Relaxed point defects in MgS2Ge2 (P-3m1)

Each is one defect in a periodic cell, named by the atoms that it adds and removes. Nearby atoms may have rearranged, and its site needn't be the most stable one. Unless it was free, the lattice is the bulk crystal's, which may come from another functional.

Mg in place of one Ge atom (Ge19Mg11S20, charge -2), loosely relaxed in r2SCAN:
50
Lattice="-5.9938 -3.4605 7.7788 -9.9897 3.4605 0 -3.9959 -6.921 -7.7788" pbc="T T T"
S -11.997 -4.599 -6.514
S -7.962 -4.627 -6.506
Mg -3.995 -4.618 -4.538
Ge -16.042 -4.609 -4.251
Ge -11.983 -4.58 -4.256
Ge -7.963 -4.638 -4.245
Ge -9.959 -1.243 -4.226
Ge -9.997 -5.728 -3.55
Ge -5.949 -5.773 -3.467
Ge -13.996 -5.734 -3.514
Ge -3.968 -2.357 -3.455
Ge -12.012 -2.283 -3.466
Ge -7.908 -2.305 -3.5
S -17.909 -5.809 -1.324
S -13.957 -5.758 -1.259
S -9.987 -5.685 -1.321
S -9.992 1.172 -1.264
S -6.047 -5.804 -1.21
S -11.955 -2.311 -1.207
S -7.971 -2.285 -1.245
S -3.999 -2.259 -1.197
Mg -15.958 -6.924 0.018
Mg -11.943 -6.927 -0.048
Mg -8.019 -6.946 -0.045
Mg -13.982 -3.47 0.022
Mg -9.99 -3.455 0.012
Mg -6 -3.483 0.009
Mg -12.005 0.013 0.005
Mg -7.993 0.021 0.011
Mg -3.994 0.001 0.014
S -9.979 -8.078 0.97
S -15.98 -4.648 1.296
S -11.972 -4.632 1.3
S -8.013 -4.633 1.28
S -13.994 -1.184 1.274
S -6.009 -1.16 1.276
S -10.001 -1.137 1.268
S -1.983 -1.141 1.276
Ge -8.02 -4.594 3.532
Ge -14.028 -1.196 3.512
Ge -9.996 -1.122 3.512
Ge -5.981 -1.125 3.523
Ge -11.904 -4.588 3.556
Ge -4.012 -2.362 4.226
Ge -7.984 -2.285 4.232
Ge -16.014 -2.359 4.26
Ge -11.997 -2.284 4.275
S -11.984 -2.29 6.525
S -8.044 -2.32 6.458
Mg -5.987 -3.422 7.72

Mg in place of one S atom (Ge20Mg11S19, charge +2), relaxed in r2SCAN:
50
Lattice="-5.9938 -3.4605 7.7788 -9.9897 3.4605 0 -3.9959 -6.921 -7.7788" pbc="T T T"
S -12.03 -4.623 -6.465
S -8.07 -4.644 -6.477
Ge -3.952 -4.618 -4.627
Ge -15.978 -4.593 -4.274
Ge -9.998 -1.14 -4.282
Ge -11.985 -4.594 -4.221
Ge -7.979 -4.621 -4.231
Ge -5.893 -5.707 -3.636
Ge -12.03 -2.262 -3.552
Ge -13.994 -5.766 -3.54
Ge -9.981 -5.809 -3.454
Ge -8.021 -2.319 -3.476
Ge -3.989 -2.454 -3.393
S -5.827 -5.598 -1.377
S -14.195 -5.65 -1.302
S -12.008 -2.294 -1.293
S -9.968 1.036 -1.254
S -18.064 -5.762 -1.202
S -7.957 -2.315 -1.234
S -3.934 -2.281 -1.184
S -10.009 -5.857 -1.132
Mg -12.417 -6.92 -0.279
Mg -7.57 -6.92 -0.347
Mg -13.98 -3.384 -0.05
Mg -9.984 -3.317 -0.098
Mg -10.021 3.238 -0.109
Mg -5.908 -3.397 -0.013
Mg -16.07 -6.949 0.06
Mg -11.988 -0.032 0.06
Mg -7.973 -0.015 0.051
Mg -4.03 0.003 0.063
S -11.929 -4.72 1.323
S -8.003 -4.699 1.339
S -15.915 -4.63 1.251
S -13.987 -1.178 1.307
S -9.988 -1.166 1.304
S -6.023 -1.187 1.313
S -2.028 -1.143 1.274
Mg -9.954 -6.084 1.447
Ge -13.961 -1.166 3.546
Ge -9.997 -1.173 3.542
Ge -5.999 -1.196 3.545
Ge -11.976 -4.656 3.628
Ge -8.005 -4.651 3.64
Ge -15.952 -2.318 4.292
Ge -11.974 -2.328 4.328
Ge -7.999 -2.315 4.334
Ge -3.981 -2.309 4.31
S -11.981 -2.297 6.561
S -7.971 -2.297 6.595

Mg in place of one S atom (Ge20Mg11S19, charge -2), loosely relaxed in r2SCAN:
50
Lattice="-5.9938 -3.4605 7.7788 -9.9897 3.4605 0 -3.9959 -6.921 -7.7788" pbc="T T T"
Mg -13.963 -3.659 -7.439
S -11.881 -4.761 -6.452
S -8.02 -4.554 -6.462
Ge -3.951 -5.057 -5.301
Ge -11.83 -4.775 -4.178
Ge -8.022 -4.747 -4.187
Ge -15.99 -4.643 -4.177
Ge -10.101 -1.235 -4.189
Ge -5.815 -5.71 -3.685
Ge -12.181 -2.41 -3.651
Ge -4.07 -2.973 -3.62
Ge -13.957 -5.833 -3.521
Ge -8.043 -2.388 -3.51
Ge -9.916 -5.947 -3.267
Mg -9.871 -7.708 -1.361
S -5.885 -5.527 -1.354
S -12.018 -2.325 -1.359
S -18.101 -5.849 -1.268
S -14.132 -5.647 -1.261
S -8.031 -2.371 -1.251
S -3.804 -2.035 -1.212
S -9.948 1.117 -1.203
Mg -14.044 -3.28 -0.087
Mg -5.748 -3.205 -0.123
Mg -7.978 -0.052 -0.012
Mg -12.05 0.014 -0.042
Mg -16.049 -6.905 0.056
Mg -3.951 0.081 0.064
Mg -12.356 -6.523 0.239
S -9.928 -6.146 0.348
Mg -9.971 -3.487 0.268
Mg -7.514 -6.268 0.37
S -5.955 -1.063 1.17
S -16.05 -4.564 1.307
S -2.08 -1.217 1.349
S -14.017 -1.115 1.277
S -10.037 -1.127 1.297
S -12.248 -4.263 1.359
S -7.707 -4.111 1.485
Ge -6.016 -1.189 3.386
Ge -14.007 -1.309 3.513
Ge -10.026 -1.254 3.549
Ge -11.917 -4.812 3.554
Ge -8.203 -4.781 3.638
Ge -4.017 -2.441 4.203
Ge -12 -2.483 4.297
Ge -16.071 -2.354 4.324
Ge -7.991 -2.429 4.287
S -11.973 -2.239 6.53
S -7.902 -2.086 6.579

Ge in place of one S atom (Ge21Mg10S19, charge +2), relaxed in r2SCAN:
50
Lattice="-5.9938 -3.4605 7.7788 -9.9897 3.4605 0 -3.9959 -6.921 -7.7788" pbc="T T T"
S -8.058 -4.608 -6.529
S -12.232 -4.123 -6.31
Ge -15.939 -4.6 -4.356
Ge -7.941 -4.621 -4.292
Ge -3.822 -4.665 -4.177
Ge -10.018 -1.172 -4.154
Ge -11.968 -4.562 -4.088
Ge -5.898 -5.767 -3.577
Ge -13.99 -5.755 -3.484
Ge -9.941 -5.8 -3.52
Ge -7.967 -2.333 -3.529
Ge -11.933 -2.31 -3.185
S -18.03 -5.739 -1.411
S -10.096 -5.806 -1.257
S -5.901 -5.701 -1.322
S -8.015 -2.401 -1.292
S -9.977 1.067 -1.28
S -14.172 -5.648 -1.236
S -3.973 -2.279 -1.243
S -11.879 -2.293 -1.005
Mg -7.937 -6.733 -0.426
Mg -12.248 -6.809 -0.164
Mg -16.082 -6.925 -0.063
Mg -13.906 -3.379 -0.058
Mg -8.023 -0.161 -0.146
Mg -5.994 -3.425 -0.003
Mg -4.06 0.016 0.001
Mg -9.959 -3.482 0.128
Mg -12.026 0.035 0.084
S -6.062 -1.124 1.23
S -2.01 -1.074 1.196
S -12.005 -4.689 1.303
S -8.001 -4.654 1.258
S -14.045 -1.195 1.262
S -9.982 -1.084 1.318
Ge -8.942 -8.682 1.385
S -16.505 -4.706 1.402
Ge -11.951 -4.656 3.541
Ge -7.977 -4.619 3.5
Ge -13.947 -1.196 3.484
Ge -5.969 -1.172 3.455
Ge -9.961 -1.14 3.544
Ge -3.938 -2.33 4.13
Ge -9.934 -5.8 4.304
Ge -15.957 -2.302 4.253
Ge -11.953 -2.331 4.288
Ge -7.963 -2.296 4.253
S -12.061 -2.29 6.541
S -8.046 -2.219 6.508
Mg -6.148 -3.568 7.351

Ge in place of one S atom (Ge21Mg10S19, charge -2), relaxed in r2SCAN:
50
Lattice="-5.9938 -3.4605 7.7788 -9.9897 3.4605 0 -3.9959 -6.921 -7.7788" pbc="T T T"
S -11.967 -4.686 -6.521
S -8.051 -4.569 -6.524
Ge -4.019 -4.584 -4.407
Ge -15.989 -4.561 -4.261
Ge -11.997 -4.554 -4.282
Ge -7.981 -4.599 -4.282
Ge -10.022 -1.152 -4.256
Ge -13.984 -5.728 -3.512
Ge -10.001 -5.692 -3.502
Ge -5.938 -5.704 -3.472
Ge -4.008 -2.354 -3.462
Ge -7.998 -2.281 -3.509
Ge -12.07 -2.241 -3.481
S -14 -5.719 -1.264
S -9.974 -5.672 -1.284
S -7.94 -2.282 -1.259
S -9.99 1.145 -1.262
S -18.041 -5.709 -1.245
S -5.973 -5.73 -1.208
S -11.928 -2.292 -1.221
S -3.966 -2.205 -1.208
Mg -16.056 -6.865 0.006
Mg -11.991 -6.86 0.029
Mg -13.944 -3.429 0.021
Mg -9.954 -3.432 0.002
Mg -5.939 -3.4 0.025
Mg -12.017 -0.004 0.01
Mg -7.971 -0.015 0.015
Mg -3.982 0.08 0.012
Mg -7.91 -6.818 0.068
Mg -10.03 3.377 0.06
Ge -9.926 -8.093 1.091
S -15.872 -4.621 1.29
S -11.972 -4.534 1.291
S -7.95 -4.487 1.277
S -14.004 -1.16 1.275
S -2.083 -1.212 1.274
S -10.007 -1.12 1.262
S -5.974 -1.116 1.284
Ge -11.973 -4.597 3.529
Ge -8.033 -4.597 3.517
Ge -14.003 -1.118 3.516
Ge -9.993 -1.123 3.507
Ge -6.002 -1.11 3.535
Ge -16.002 -2.291 4.266
Ge -11.999 -2.284 4.276
Ge -8.011 -2.3 4.271
Ge -3.978 -2.275 4.304
S -12.006 -2.25 6.521
S -8.005 -2.256 6.497

Ge in place of one S atom (Ge21Mg10S19, charge -4), loosely relaxed in r2SCAN:
50
Lattice="-5.9938 -3.4605 7.7788 -9.9897 3.4605 0 -3.9959 -6.921 -7.7788" pbc="T T T"
S -11.884 -4.644 -6.466
S -8.033 -4.562 -6.497
Ge -3.974 -5.891 -5.162
Ge -11.866 -4.612 -4.197
Ge -7.925 -4.553 -4.243
Ge -10.031 -1.139 -4.212
Ge -16.049 -4.579 -4.132
Ge -4.039 -3.252 -4.003
Ge -9.89 -5.794 -3.514
Ge -13.956 -5.726 -3.516
Ge -5.823 -5.646 -3.514
Ge -12.102 -2.238 -3.516
Ge -7.945 -2.2 -3.523
S -14.018 -5.653 -1.255
S -9.934 -5.595 -1.295
S -7.964 -2.175 -1.26
S -18.014 -5.671 -1.19
S -5.904 -5.607 -1.231
S -11.985 -2.179 -1.242
S -3.993 -2.1 -1.201
S -10.006 1.247 -1.233
Mg -10.029 -10.322 -0.002
Mg -16.003 -6.848 0.046
Mg -12.072 -6.716 0.029
Mg -7.857 -6.657 0.032
Mg -9.967 -3.348 0.023
Mg -5.841 -3.231 -0.012
Mg -4.016 0.001 0.037
Mg -12.152 0.168 -0.027
Mg -13.963 -3.319 0.053
Mg -7.986 0.06 0.058
S -15.909 -4.57 1.309
S -12.024 -4.389 1.271
S -7.895 -4.34 1.266
S -10.037 -1.046 1.299
Ge -9.961 -7.356 1.389
S -2.137 -1.155 1.392
S -14.004 -1.107 1.356
S -6.033 -1.064 1.382
Ge -11.738 -4.767 3.524
Ge -8.314 -4.776 3.488
Ge -14.019 -1.254 3.591
Ge -9.999 -1.154 3.556
Ge -6.016 -1.23 3.624
Ge -11.979 -2.424 4.286
Ge -8.036 -2.447 4.323
Ge -3.991 -2.409 4.334
Ge -16.131 -2.249 4.269
S -11.997 -2.217 6.542
S -7.985 -2.184 6.574

Ge in place of one S atom (Ge21Mg10S19, charge -1, atomic moments summing to 0.5 μB), relaxed in r2SCAN:
50
Lattice="-5.9938 -3.4605 7.7788 -9.9897 3.4605 0 -3.9959 -6.921 -7.7788" pbc="T T T"
S -11.976 -4.639 -6.524
S -7.985 -4.575 -6.515
Ge -15.995 -4.554 -4.262
Ge -12.002 -4.558 -4.286
Ge -7.984 -4.584 -4.27
Ge -4.016 -4.573 -4.306
Ge -10.013 -1.133 -4.259
Ge -13.994 -5.725 -3.522
Ge -10.004 -5.705 -3.513
Ge -5.961 -5.704 -3.458
Ge -12.04 -2.251 -3.473
Ge -8.002 -2.273 -3.498
Ge -4.006 -2.322 -3.449
S -17.987 -5.737 -1.265
S -14.008 -5.715 -1.275
S -9.987 -5.694 -1.284
S -7.958 -2.278 -1.254
S -10.002 1.129 -1.262
S -5.972 -5.711 -1.208
S -11.964 -2.303 -1.224
S -3.965 -2.207 -1.206
Mg -12.023 -6.843 -0.086
Mg -16.014 -6.89 0.002
Mg -7.913 -6.781 0.016
Mg -13.962 -3.443 0.033
Mg -9.966 -3.428 0.01
Mg -5.948 -3.387 0.032
Mg -12.024 -0.014 0.021
Mg -7.979 0.001 0.014
Mg -3.982 0.071 0.023
Mg -10.062 3.349 0.009
Ge -9.834 -8.15 1.148
S -15.923 -4.629 1.285
S -11.957 -4.591 1.283
S -7.959 -4.48 1.281
S -14.006 -1.166 1.286
S -2.088 -1.211 1.281
S -10.009 -1.119 1.265
S -5.985 -1.105 1.281
Ge -11.98 -4.596 3.527
Ge -8.026 -4.591 3.516
Ge -13.995 -1.112 3.524
Ge -9.999 -1.119 3.505
Ge -6.007 -1.112 3.523
Ge -15.996 -2.278 4.271
Ge -11.994 -2.281 4.282
Ge -8.01 -2.287 4.274
Ge -3.985 -2.265 4.291
S -11.988 -2.264 6.523
S -7.988 -2.245 6.506

Ge in place of one S atom (Ge21Mg10S19, charge -3, atomic moments summing to 0.5 μB), loosely relaxed in r2SCAN:
50
Lattice="-5.9938 -3.4605 7.7788 -9.9897 3.4605 0 -3.9959 -6.921 -7.7788" pbc="T T T"
Mg -13.997 -3.473 -7.744
S -11.875 -4.655 -6.488
S -7.945 -4.533 -6.502
Ge -4.008 -5.887 -5.131
Ge -7.933 -4.571 -4.255
Ge -11.902 -4.606 -4.226
Ge -10.041 -1.146 -4.227
Ge -16.06 -4.619 -4.147
Ge -4.028 -3.049 -3.815
Ge -9.92 -5.79 -3.552
Ge -13.965 -5.741 -3.528
Ge -5.871 -5.704 -3.531
Ge -12.116 -2.238 -3.531
Ge -7.961 -2.229 -3.534
S -14.017 -5.664 -1.266
S -9.942 -5.597 -1.316
S -5.898 -5.593 -1.262
S -12.018 -2.19 -1.261
S -7.969 -2.195 -1.277
S -18.02 -5.662 -1.17
S -3.985 -2.081 -1.169
S -10.016 1.207 -1.233
Mg -12.017 -6.693 -0.105
Mg -7.89 -6.635 -0.088
Mg -15.984 -6.851 0.048
Mg -13.982 -3.337 0.039
Mg -9.965 -3.337 0.022
Mg -5.843 -3.236 -0.004
Mg -7.989 0.04 0.041
Mg -12.159 0.139 -0.014
Mg -4.007 0.029 0.064
S -15.983 -4.554 1.294
S -12.018 -4.432 1.252
S -7.89 -4.372 1.271
S -10.03 -1.069 1.304
S -2.143 -1.174 1.384
S -14.014 -1.132 1.357
S -6.035 -1.065 1.366
Ge -9.923 -7.24 1.567
Ge -11.786 -4.746 3.511
Ge -8.247 -4.746 3.505
Ge -14.008 -1.253 3.595
Ge -9.987 -1.171 3.56
Ge -6.018 -1.225 3.601
Ge -11.971 -2.416 4.297
Ge -8.01 -2.429 4.348
Ge -16.102 -2.272 4.28
Ge -4.013 -2.404 4.352
S -11.988 -2.22 6.547
S -7.936 -2.181 6.604

S in place of one Mg atom (Ge20Mg9S21, charge +2), relaxed in r2SCAN:
50
Lattice="-5.9938 -3.4605 7.7788 -9.9897 3.4605 0 -3.9959 -6.921 -7.7788" pbc="T T T"
S -12.041 -4.562 -6.554
S -8.018 -4.643 -6.523
Ge -15.963 -4.612 -4.264
Ge -12.018 -4.584 -4.283
Ge -8.01 -4.607 -4.286
Ge -4.01 -4.646 -4.282
Ge -9.979 -1.162 -4.27
Ge -13.979 -5.786 -3.496
Ge -9.999 -5.766 -3.52
Ge -6.023 -5.768 -3.5
Ge -11.984 -2.288 -3.491
Ge -7.985 -2.31 -3.496
S -10.028 -5.757 -1.281
S -5.986 -5.786 -1.273
S -17.965 -5.738 -1.259
S -13.99 -5.744 -1.267
S -11.97 -2.29 -1.261
S -8 -2.288 -1.266
S -3.991 -2.345 -1.279
S -9.98 1.212 -1.231
S -9.99 -10.366 0.001
Mg -15.942 -6.897 0.003
Mg -12.024 -6.896 -0.003
Mg -7.986 -6.874 -0.011
Mg -9.991 -3.461 -0.004
Mg -6.012 -3.472 -0.012
Mg -13.967 -3.448 0.01
Mg -11.99 -0.044 0.003
Mg -7.967 -0.021 -0.003
Mg -4.042 -0.031 -0.001
S -10 -8.137 1.225
S -15.99 -4.582 1.273
S -11.979 -4.635 1.264
S -8.012 -4.633 1.255
S -9.955 -1.168 1.279
S -5.997 -1.177 1.264
S -2.023 -1.184 1.258
S -13.991 -1.136 1.273
Ge -11.993 -4.623 3.494
Ge -7.994 -4.642 3.484
Ge -13.96 -1.167 3.5
Ge -9.98 -1.164 3.518
Ge -6.002 -1.143 3.491
Ge -9.997 -5.768 4.263
Ge -15.973 -2.289 4.282
Ge -11.967 -2.325 4.283
Ge -7.96 -2.347 4.282
Ge -4.02 -2.32 4.261
S -11.962 -2.284 6.519
S -7.937 -2.353 6.555

S in place of one Mg atom (Ge20Mg9S21, charge -2), loosely relaxed in r2SCAN:
50
Lattice="-5.9938 -3.4605 7.7788 -9.9897 3.4605 0 -3.9959 -6.921 -7.7788" pbc="T T T"
S -8.07 -4.553 -6.574
S -11.906 -4.747 -6.534
S -5 -6.371 -6.397
Ge -11.928 -4.674 -4.352
Ge -7.92 -4.666 -4.348
Ge -9.932 -1.202 -4.329
Ge -16.012 -4.767 -4.168
Ge -3.888 -4.526 -4.214
Ge -5.849 -5.849 -3.815
Ge -11.932 -2.361 -3.575
Ge -13.924 -5.818 -3.541
Ge -9.93 -5.782 -3.529
Ge -7.927 -2.363 -3.55
S -5.965 -5.726 -1.389
S -13.967 -5.783 -1.302
S -9.95 -5.778 -1.287
S -11.96 -2.346 -1.324
S -7.952 -2.326 -1.307
S -9.967 1.086 -1.302
S -18.027 -5.751 -1.194
S -3.961 -2.234 -1.235
Mg -7.881 -6.892 -0.126
Mg -14.031 -3.432 -0.089
Mg -11.922 -0.03 -0.115
Mg -12.002 -6.981 -0.035
Mg -16.081 -6.92 -0.028
Mg -9.969 -3.498 -0.027
Mg -5.955 -3.494 -0.049
Mg -7.997 -0.018 -0.035
Mg -3.979 0.08 -0.027
S -15.954 -4.631 1.214
S -12.015 -4.596 1.222
S -7.947 -4.601 1.235
S -13.966 -1.161 1.244
S -9.999 -1.206 1.206
S -5.99 -1.192 1.245
S -9.912 -7.635 1.373
S -2.262 -1.364 1.395
Ge -9.971 -1.196 3.445
Ge -11.948 -4.628 3.461
Ge -7.931 -4.602 3.479
Ge -14.001 -1.182 3.497
Ge -5.98 -1.175 3.488
Ge -11.98 -2.32 4.233
Ge -9.927 -5.715 4.313
Ge -15.97 -2.385 4.273
Ge -7.993 -2.303 4.275
Ge -4.025 -2.359 4.393
S -11.992 -2.306 6.469
S -7.985 -2.316 6.486

S in place of one Mg atom (Ge20Mg9S21, charge +1, atomic moments summing to 0.7 μB), relaxed in r2SCAN:
50
Lattice="-5.9938 -3.4605 7.7788 -9.9897 3.4605 0 -3.9959 -6.921 -7.7788" pbc="T T T"
S -12.036 -4.495 -6.6
S -7.985 -4.63 -6.528
Ge -4.005 -4.66 -4.341
Ge -16.003 -4.637 -4.303
Ge -12.016 -4.576 -4.335
Ge -8.008 -4.609 -4.29
Ge -9.974 -1.138 -4.253
Ge -13.985 -5.771 -3.531
Ge -10.011 -5.764 -3.539
Ge -6.016 -5.783 -3.536
Ge -11.986 -2.291 -3.499
Ge -7.991 -2.307 -3.493
S -13.879 -5.755 -1.296
S -9.975 -5.746 -1.296
S -5.915 -5.715 -1.304
S -17.604 -5.551 -1.33
S -11.97 -2.297 -1.264
S -8.008 -2.26 -1.26
S -4.023 -2.347 -1.294
S -10.07 1.249 -1.172
Mg -7.899 -6.848 -0.058
S -10.004 -10.347 0.009
Mg -15.878 -6.876 -0.037
Mg -11.941 -6.946 -0.023
Mg -13.96 -3.481 0.004
Mg -9.988 -3.462 0
Mg -6.019 -3.443 -0.007
Mg -12.069 -0.075 0.044
Mg -4.108 -0.053 0.04
Mg -8.05 0.036 0.016
S -9.912 -8.168 1.162
S -11.971 -4.662 1.258
S -15.955 -4.581 1.289
S -8.009 -4.632 1.263
S -2.372 -1.377 1.323
S -14.061 -1.208 1.297
S -10.001 -1.18 1.296
S -6.108 -1.169 1.293
Ge -11.99 -4.623 3.491
Ge -7.991 -4.642 3.499
Ge -13.97 -1.153 3.529
Ge -9.972 -1.168 3.538
Ge -5.994 -1.159 3.527
Ge -10.006 -5.793 4.247
Ge -7.962 -2.353 4.333
Ge -15.977 -2.279 4.342
Ge -11.975 -2.321 4.291
Ge -3.979 -2.299 4.297
S -11.994 -2.295 6.529
S -7.953 -2.416 6.605

S in place of one Mg atom (Ge20Mg9S21, charge -1, atomic moments summing to 0.7 μB), loosely relaxed in r2SCAN:
50
Lattice="-5.9938 -3.4605 7.7788 -9.9897 3.4605 0 -3.9959 -6.921 -7.7788" pbc="T T T"
S -8.024 -4.576 -6.572
S -4.923 -6.479 -6.482
S -11.831 -4.756 -6.528
Ge -11.923 -4.66 -4.351
Ge -7.96 -4.633 -4.342
Ge -15.993 -4.72 -4.235
Ge -3.924 -4.539 -4.247
Ge -5.925 -5.8 -3.678
Ge -13.917 -5.804 -3.561
Ge -11.942 -2.346 -3.575
Ge -9.944 -5.776 -3.514
Ge -7.949 -2.338 -3.538
S -5.936 -5.73 -1.376
S -9.925 -5.762 -1.277
S -13.98 -5.749 -1.322
S -11.958 -2.357 -1.326
S -7.943 -2.323 -1.298
S -3.97 -2.263 -1.267
S -9.987 1.085 -1.276
S -17.981 -5.746 -1.233
Mg -7.883 -6.917 -0.121
Mg -13.994 -3.455 -0.065
Mg -11.928 -0.079 -0.124
Mg -16.044 -6.926 -0.033
Mg -12.007 -6.867 -0.034
Mg -9.947 -3.487 -0.03
Mg -5.962 -3.481 -0.023
Mg -8.011 -0.01 -0.022
Mg -4.073 0.047 -0.03
S -15.948 -4.634 1.21
S -11.988 -4.581 1.231
S -7.951 -4.633 1.248
S -13.976 -1.182 1.244
S -9.983 -1.221 1.229
S -9.931 -7.751 1.309
S -2.302 -1.395 1.32
S -6.031 -1.214 1.259
Ge -15.94 -4.637 3.447
Ge -11.964 -4.619 3.467
Ge -7.919 -4.616 3.493
Ge -13.982 -1.182 3.491
Ge -9.947 -1.197 3.466
Ge -5.954 -1.166 3.497
Ge -11.959 -2.318 4.239
Ge -9.94 -5.713 4.283
Ge -15.951 -2.372 4.305
Ge -7.942 -2.313 4.307
Ge -3.996 -2.358 4.361
S -12.015 -2.301 6.469
S -8.121 -2.207 6.53

S in place of one Ge atom (Ge19Mg10S21, charge +2), relaxed in r2SCAN:
50
Lattice="-5.9938 -3.4605 7.7788 -9.9897 3.4605 0 -3.9959 -6.921 -7.7788" pbc="T T T"
S -11.983 -4.645 -6.529
S -8.005 -4.611 -6.524
Ge -11.986 -4.658 -4.307
Ge -15.932 -4.64 -4.309
Ge -8.021 -4.579 -4.304
S -3.986 -4.621 -4.28
Ge -13.968 -5.804 -3.502
Ge -9.969 -5.81 -3.47
Ge -6.063 -5.801 -3.506
Ge -11.896 -2.353 -3.5
Ge -8.056 -2.302 -3.494
S -14.02 -5.743 -1.28
S -5.918 -5.698 -1.314
S -12.016 -2.277 -1.307
S -8 -2.306 -1.272
S -3.988 -2.328 -1.3
S -9.98 1.131 -1.274
S -9.978 -5.791 -1.229
S -18.007 -5.728 -1.229
Mg -15.999 -6.93 -0.013
Mg -12.064 -6.884 -0.041
Mg -7.929 -6.883 -0.017
Mg -13.979 -3.461 -0.002
Mg -9.97 -3.467 0.01
Mg -5.997 -3.428 0.014
Mg -11.965 -0.006 0.016
Mg -7.985 -0.019 -0.011
Mg -3.995 0.024 0.015
Mg -9.989 3.378 -0.023
S -15.98 -4.613 1.229
S -11.995 -4.618 1.23
S -13.981 -1.151 1.249
S -2.007 -1.169 1.246
S -7.976 -4.624 1.252
S -9.982 -1.181 1.255
S -5.981 -1.158 1.256
S -9.991 -8.097 1.432
Ge -15.992 -4.531 3.45
Ge -12.068 -4.627 3.454
Ge -7.958 -4.619 3.479
Ge -9.982 -1.182 3.486
Ge -5.992 -1.184 3.486
Ge -13.942 -1.128 3.485
Ge -10.012 -5.661 4.288
Ge -15.946 -2.26 4.281
Ge -11.963 -2.326 4.286
Ge -7.991 -2.314 4.304
Ge -3.973 -2.28 4.31
S -11.981 -2.308 6.51
S -7.961 -2.287 6.547

S in place of one Ge atom (Ge19Mg10S21, charge -2), loosely relaxed in r2SCAN:
50
Lattice="-5.9938 -3.4605 7.7788 -9.9897 3.4605 0 -3.9959 -6.921 -7.7788" pbc="T T T"
S -7.94 -4.56 -6.55
S -11.996 -4.53 -6.528
Ge -11.841 -4.861 -4.309
Ge -7.857 -4.625 -4.32
S -13.927 -2.606 -4.251
Ge -10.085 -1.203 -4.255
Ge -16.057 -4.808 -4.25
Ge -4.073 -3.002 -3.784
Ge -9.812 -5.943 -3.594
Ge -13.955 -5.848 -3.511
Ge -7.999 -2.294 -3.543
Ge -6 -5.979 -3.384
Ge -11.879 -2.603 -3.365
S -9.99 -5.576 -1.408
S -17.948 -5.666 -1.261
S -13.98 -5.676 -1.271
S -7.975 -2.212 -1.292
S -3.971 -2.212 -1.333
S -9.984 1.274 -1.271
S -6.007 -5.663 -1.198
S -11.98 -2.217 -1.197
Mg -11.92 -6.754 -0.054
Mg -3.971 0.006 -0.054
Mg -12.025 0.196 -0.061
Mg -15.973 -6.854 -0.001
Mg -8.11 -6.727 -0.006
Mg -9.957 -3.349 0.029
Mg -5.89 -3.271 -0.048
Mg -8.012 0.1 -0.035
Mg -14.016 -3.368 0.062
Mg -9.991 -9.937 0.287
S -10.022 -7.579 1.229
S -12.022 -4.45 1.244
S -7.941 -4.433 1.247
S -16.037 -4.575 1.282
S -13.98 -1.073 1.293
S -6.003 -1.062 1.276
S -10.004 -1.048 1.268
S -1.988 -1.05 1.307
Ge -11.857 -4.764 3.481
Ge -8.247 -4.786 3.468
Ge -14.042 -1.361 3.519
Ge -5.999 -1.354 3.505
Ge -10.016 -1.231 3.511
Ge -11.991 -2.459 4.269
Ge -8.051 -2.472 4.281
Ge -4.027 -2.537 4.294
Ge -16.138 -2.348 4.276
S -11.966 -2.252 6.514
S -8 -2.217 6.511

S in place of one Ge atom (Ge19Mg10S21, charge -4), relaxed in r2SCAN:
50
Lattice="-5.9938 -3.4605 7.7788 -9.9897 3.4605 0 -3.9959 -6.921 -7.7788" pbc="T T T"
S -11.961 -4.568 -6.488
S -8.012 -4.565 -6.535
Ge -4.242 -3.884 -4.351
Ge -11.922 -4.883 -4.251
Ge -8.224 -4.52 -4.287
Ge -16.075 -4.439 -4.207
S -13.499 -2.561 -3.989
Ge -9.954 -6.019 -3.577
Ge -6.143 -5.486 -3.569
Ge -7.867 -2.181 -3.554
Ge -14.091 -5.743 -3.516
Ge -11.447 -2.65 -3.288
S -9.982 -5.624 -1.375
S -17.944 -5.68 -1.259
S -14.007 -5.637 -1.26
S -6.035 -5.613 -1.292
S -7.973 -2.192 -1.281
S -3.945 -2.201 -1.34
S -9.964 1.304 -1.244
S -11.804 -2.206 -1.118
Mg -11.98 -6.739 -0.058
Mg -5.876 -3.286 -0.115
Mg -3.97 -0.046 -0.073
Mg -12.048 0.211 -0.062
Mg -15.965 -6.839 0.035
Mg -8.047 -6.701 0.009
Mg -13.969 -3.32 -0.024
Mg -7.977 0.084 0.007
Mg -10.01 -10.202 0.074
Mg -9.933 -3.356 0.134
S -10.086 -7.817 1.123
S -16.022 -4.517 1.305
S -12.022 -4.51 1.266
S -7.991 -4.49 1.293
S -13.967 -1.087 1.289
S -5.994 -1.104 1.306
S -9.983 -1.012 1.334
S -1.982 -1.039 1.323
Ge -11.575 -4.843 3.536
Ge -6.04 -1.425 3.541
Ge -14.018 -1.292 3.539
Ge -8.66 -4.952 3.554
Ge -15.899 -4.462 3.572
Ge -10.043 -1.171 3.586
Ge -8.101 -2.569 4.28
Ge -12.012 -2.495 4.254
Ge -3.939 -2.425 4.26
Ge -16.253 -2.114 4.264
S -11.976 -2.23 6.512
S -8.016 -2.183 6.513
